Relaxed structures: P6/mmm NdGa2(0001) on F-43m AlSb(111)A

4 cells of NdGa2(0001) on 4 of AlSb(111)A, with [2-1-10] along [10-1]; the film is strained by +3.0% and +3.0% in the plane and −3.4% along its normal. The learned potential PET-MAD placed the film on the substrate, for up to three pairs of terminations. DFT then relaxed up to 6 Å on each side of the interface, with the rest of the substrate held and the rest of the film rigid, and the same atoms of each slab alone.

The interface (28 Al, 24 Ga, 12 Nd and 28 Sb atoms), relaxed in r2SCAN+rVV10:
92
Lattice="8.7189 0 0 -4.3594 7.5508 0 0 0 50.4" pbc="T T F"
Al 0.002 5.039 7.604
Sb 4.36 2.517 8.339
Sb 0.002 2.628 8.714
Sb -2.088 6.24 8.717
Sb 2.092 6.245 8.714
Al 0.003 0.008 9.272
Al 4.361 0.185 9.595
Al 2.34 3.688 9.59
Al 6.38 3.685 9.59
Sb 0.001 0 12.046
Sb 4.36 0.008 12.244
Sb 2.188 3.77 12.24
Sb 6.532 3.77 12.239
Al 2.18 1.258 13.066
Al 6.539 1.258 13.066
Al 0 5.034 13.066
Al 4.359 5.034 13.066
Sb 2.18 1.258 15.736
Sb 6.539 1.258 15.736
Sb 0 5.034 15.736
Sb 4.359 5.034 15.736
Al 0 2.517 16.626
Al 4.359 2.517 16.626
Al -2.18 6.292 16.626
Al 2.18 6.292 16.626
Sb 0 2.517 19.295
Sb 4.359 2.517 19.295
Sb -2.18 6.292 19.295
Sb 2.18 6.292 19.295
Al 0 0 20.185
Al 4.359 0 20.185
Al -2.18 3.775 20.185
Al 2.18 3.775 20.185
Sb 0 0 22.855
Sb 4.359 0 22.855
Sb -2.18 3.775 22.855
Sb 2.18 3.775 22.855
Al 2.18 1.258 23.745
Al 6.539 1.258 23.745
Al 0 5.034 23.745
Al 4.359 5.034 23.745
Sb 2.149 1.254 26.418
Sb 6.544 1.254 26.413
Sb 4.346 5.059 26.418
Sb -0.019 5.043 26.453
Al 4.347 2.522 27.208
Al -0.016 2.524 27.343
Al 2.164 6.299 27.343
Al -2.197 6.3 27.362
Sb 4.349 2.519 29.898
Sb -0.023 2.284 30.013
Sb -2.438 6.439 30.039
Sb 2.368 6.424 30.013
Al -2.109 3.842 30.597
Al 2.08 3.829 30.595
Al -0.025 7.452 30.597
Nd 2.179 1.278 32.382
Nd 6.529 1.262 32.371
Nd -0.012 5.038 32.436
Nd 4.34 5.019 32.382
Ga 4.34 2.524 34.312
Ga 8.713 0 34.396
Ga -0.017 2.522 34.437
Ga 2.163 6.299 34.436
Ga -2.195 6.297 34.456
Ga 4.352 0.006 34.564
Ga 2.176 3.774 34.601
Ga 6.527 3.773 34.564
Nd 6.551 1.249 36.566
Nd 2.164 1.251 36.563
Nd -0.004 5.033 36.584
Nd 4.355 5.046 36.562
Ga -0.002 2.514 38.587
Ga 4.358 2.514 38.587
Ga 2.178 3.772 38.587
Ga 6.537 3.772 38.587
Ga -2.182 6.29 38.587
Ga 2.178 6.29 38.587
Ga -0.002 7.548 38.587
Ga 4.358 7.548 38.587
Nd 2.183 1.255 40.77
Nd 6.543 1.255 40.77
Nd 0.003 5.03 40.77
Nd 4.363 5.03 40.77
Ga 0 2.506 42.559
Ga 4.359 2.506 42.559
Ga 2.179 3.764 42.559
Ga 6.539 3.764 42.559
Ga -2.18 6.281 42.559
Ga 2.179 6.281 42.559
Ga -0.001 7.539 42.559
Ga 4.359 7.539 42.559

The strained slab of P6/mmm NdGa2(0001) alone (24 Ga and 12 Nd atoms), relaxed in r2SCAN+rVV10:
36
Lattice="8.7189 0 0 -4.3594 7.5508 0 0 0 24" pbc="T T F"
Nd 2.171 1.267 7.168
Nd 6.525 1.265 7.168
Nd -0.009 5.038 7.168
Nd 4.347 5.035 7.168
Ga 4.35 0.004 8.982
Ga 8.71 0.004 8.978
Ga -0.014 2.523 8.987
Ga 4.346 2.524 8.99
Ga 2.171 3.78 8.983
Ga 6.531 3.78 8.982
Ga -2.193 6.299 8.987
Ga 2.167 6.3 8.987
Nd 2.169 1.263 11.143
Nd 6.529 1.263 11.143
Nd -0.011 5.039 11.143
Nd 4.349 5.039 11.143
Ga 4.348 0.005 13.13
Ga 8.707 0.005 13.13
Ga -0.011 2.522 13.13
Ga 4.348 2.522 13.13
Ga 2.168 3.781 13.13
Ga 6.528 3.781 13.13
Ga -2.191 6.298 13.13
Ga 2.168 6.298 13.13
Nd 2.174 1.263 15.312
Nd 6.533 1.263 15.312
Nd -0.006 5.038 15.312
Nd 4.353 5.038 15.312
Ga -0.01 2.514 17.102
Ga 4.349 2.514 17.102
Ga 2.17 3.772 17.102
Ga 6.529 3.772 17.102
Ga -2.19 6.29 17.102
Ga 2.17 6.29 17.102
Ga -0.01 7.548 17.102
Ga 4.349 7.548 17.102

The interface (28 Al, 24 Ga, 12 Nd and 28 Sb atoms), relaxed in r2SCAN+rVV10:
92
Lattice="8.7189 0 0 -4.3594 7.5508 0 0 0 50.4" pbc="T T F"
Sb 4.359 2.458 7.469
Sb -2.126 6.327 7.474
Sb 2.126 6.329 7.477
Al 4.357 0.007 8.637
Al 2.756 4.11 8.709
Al 5.966 4.109 8.711
Al 4.362 6.901 8.71
Sb 0.003 0.021 11.299
Sb 4.361 0.006 11.317
Sb -2.167 3.775 11.3
Sb 2.175 3.778 11.3
Al 2.193 1.262 12.187
Al 6.529 1.259 12.186
Al 4.364 5.043 12.197
Al 0.002 5.053 12.186
Sb 2.18 1.258 14.866
Sb 6.539 1.258 14.866
Sb 0 5.034 14.866
Sb 4.359 5.034 14.866
Al 0 2.517 15.755
Al 4.359 2.517 15.755
Al -2.18 6.292 15.755
Al 2.18 6.292 15.755
Sb 0 2.517 18.425
Sb 4.359 2.517 18.425
Sb -2.18 6.292 18.425
Sb 2.18 6.292 18.425
Al 0 0 19.315
Al 4.359 0 19.315
Al -2.18 3.775 19.315
Al 2.18 3.775 19.315
Sb 0 0 21.985
Sb 4.359 0 21.985
Sb -2.18 3.775 21.985
Sb 2.18 3.775 21.985
Al 2.18 1.258 22.874
Al 6.539 1.258 22.874
Al 0 5.034 22.874
Al 4.359 5.034 22.874
Sb 2.18 1.258 25.544
Sb 6.539 1.258 25.544
Sb 0 5.034 25.544
Sb 4.359 5.034 25.544
Al -0.012 2.51 26.39
Al 4.353 2.521 26.427
Al 2.179 6.306 26.39
Al -2.167 6.285 26.463
Sb -0.061 2.421 29.035
Sb 2.232 6.392 29.035
Sb 4.341 2.526 29.102
Sb -1.981 6.177 29.153
Al 2.093 3.825 29.714
Al -4.175 7.444 30.063
Al 4.469 0.068 30.288
Al 6.533 3.645 30.288
Sb 1.129 4.38 32.19
Nd -0.382 1.987 32.411
Nd 2.447 6.884 32.41
Nd 4.293 2.554 32.464
Nd -1.988 6.179 32.458
Ga 2.15 1.232 34.481
Ga 4.366 5.07 34.478
Ga 4.311 0.016 34.734
Ga 6.433 1.317 34.696
Ga 6.499 3.805 34.736
Ga 2.185 3.771 34.765
Ga -4.357 7.547 34.791
Ga -0.044 5.057 34.867
Nd 4.33 2.531 36.734
Nd -0.034 2.522 36.754
Nd -2.249 6.33 36.766
Nd 2.157 6.316 36.754
Ga 4.321 0.019 38.786
Ga 8.68 0.019 38.786
Ga 2.141 1.278 38.786
Ga 6.501 1.278 38.786
Ga 2.141 3.795 38.786
Ga 6.501 3.795 38.786
Ga -0.039 5.053 38.786
Ga 4.321 5.053 38.786
Nd -0.033 2.535 40.969
Nd 4.326 2.535 40.969
Nd -2.213 6.311 40.969
Nd 2.146 6.311 40.969
Ga 4.322 0.011 42.759
Ga 8.682 0.011 42.759
Ga 2.143 1.269 42.758
Ga 6.502 1.269 42.758
Ga 2.143 3.787 42.759
Ga 6.502 3.787 42.759
Ga -0.037 5.045 42.758
Ga 4.322 5.045 42.758

The interface (28 Al, 24 Ga, 12 Nd and 28 Sb atoms), relaxed in r2SCAN+rVV10:
92
Lattice="8.7189 0 0 -4.3594 7.5508 0 0 0 50.4" pbc="T T F"
Sb 4.359 2.458 7.241
Sb -2.126 6.327 7.246
Sb 2.126 6.329 7.249
Al 4.357 0.007 8.409
Al 2.756 4.11 8.481
Al 5.966 4.109 8.483
Al 4.362 6.901 8.482
Sb 0.003 0.021 11.071
Sb 4.361 0.006 11.089
Sb -2.167 3.775 11.072
Sb 2.175 3.778 11.072
Al 2.193 1.262 11.959
Al 6.529 1.259 11.958
Al 4.364 5.043 11.969
Al 0.002 5.053 11.958
Sb 2.18 1.258 14.638
Sb 6.539 1.258 14.638
Sb 0 5.034 14.638
Sb 4.359 5.034 14.638
Al 0 2.517 15.528
Al 4.359 2.517 15.528
Al -2.18 6.292 15.528
Al 2.18 6.292 15.528
Sb 0 2.517 18.197
Sb 4.359 2.517 18.197
Sb -2.18 6.292 18.197
Sb 2.18 6.292 18.197
Al 0 0 19.087
Al 4.359 0 19.087
Al -2.18 3.775 19.087
Al 2.18 3.775 19.087
Sb 0 0 21.757
Sb 4.359 0 21.757
Sb -2.18 3.775 21.757
Sb 2.18 3.775 21.757
Al 2.18 1.258 22.646
Al 6.539 1.258 22.646
Al 0 5.034 22.646
Al 4.359 5.034 22.646
Sb 2.18 1.258 25.316
Sb 6.539 1.258 25.316
Sb 0 5.034 25.316
Sb 4.359 5.034 25.316
Al -0.002 2.517 26.207
Al 4.358 2.513 26.199
Al -2.177 6.295 26.198
Al 2.175 6.295 26.204
Sb -0.01 2.513 28.889
Sb 4.348 2.48 28.862
Sb -2.161 6.306 28.862
Sb 2.134 6.309 28.871
Al 8.709 0.011 29.822
Al 2.156 3.763 29.825
Al 6.538 3.766 29.819
Al 4.34 0.002 29.901
Sb 4.345 5.037 31.368
Ga -0.005 7.54 32.431
Ga -0.011 0.05 32.502
Ga 2.121 3.74 32.496
Ga -2.162 3.751 32.512
Ga -0.03 2.519 32.922
Ga 4.338 2.463 33.007
Ga -2.155 6.317 33.009
Ga 2.136 6.303 33.026
Nd 2.138 1.27 34.642
Nd 6.523 1.26 34.634
Nd -0.021 5.027 34.633
Nd 4.342 5.03 34.658
Ga 4.336 0 36.735
Ga 8.696 0 36.735
Ga -0.023 2.516 36.735
Ga 4.336 2.516 36.735
Ga 2.156 3.775 36.735
Ga 6.516 3.775 36.735
Ga -2.203 6.292 36.735
Ga 2.156 6.292 36.735
Nd 2.163 1.257 38.861
Nd 6.523 1.257 38.861
Nd -0.016 5.032 38.861
Nd 4.343 5.032 38.861
Ga 2.159 3.769 41.13
Ga 6.518 3.769 41.13
Ga -0.021 7.544 41.13
Ga 4.338 7.544 41.13
Ga -0.022 2.511 41.153
Ga 4.338 2.511 41.153
Ga -2.202 6.287 41.153
Ga 2.158 6.287 41.153
Nd 2.156 1.257 43.001
Nd 6.516 1.257 43.001
Nd -0.024 5.033 43.001
Nd 4.336 5.033 43.001

The strained slab of P6/mmm NdGa2(0001) alone (24 Ga and 12 Nd atoms), relaxed in r2SCAN+rVV10:
36
Lattice="8.7189 0 0 -4.3594 7.5508 0 0 0 24" pbc="T T F"
Ga -0.026 2.511 7.019
Ga 4.333 2.511 7.019
Ga 2.163 3.764 7.021
Ga 6.523 3.764 7.02
Ga -2.206 6.286 7.019
Ga 2.153 6.286 7.019
Ga -0.016 7.539 7.02
Ga 4.343 7.539 7.021
Nd 2.158 1.249 8.733
Nd 6.518 1.249 8.733
Nd -0.021 5.025 8.733
Nd 4.338 5.025 8.733
Ga -0.023 2.509 10.854
Ga 4.337 2.509 10.854
Ga 2.157 3.767 10.854
Ga 6.516 3.767 10.854
Ga -2.202 6.284 10.854
Ga 2.157 6.284 10.854
Ga -0.023 7.543 10.854
Ga 4.337 7.543 10.854
Nd 2.164 1.249 12.98
Nd 6.524 1.249 12.98
Nd -0.016 5.024 12.98
Nd 4.344 5.024 12.98
Ga 2.159 3.761 15.249
Ga 6.519 3.761 15.249
Ga -0.021 7.537 15.249
Ga 4.339 7.537 15.249
Ga -0.021 2.504 15.271
Ga 4.338 2.504 15.271
Ga -2.201 6.279 15.271
Ga 2.158 6.279 15.271
Nd 2.157 1.25 17.12
Nd 6.516 1.25 17.12
Nd -0.023 5.025 17.12
Nd 4.336 5.025 17.12
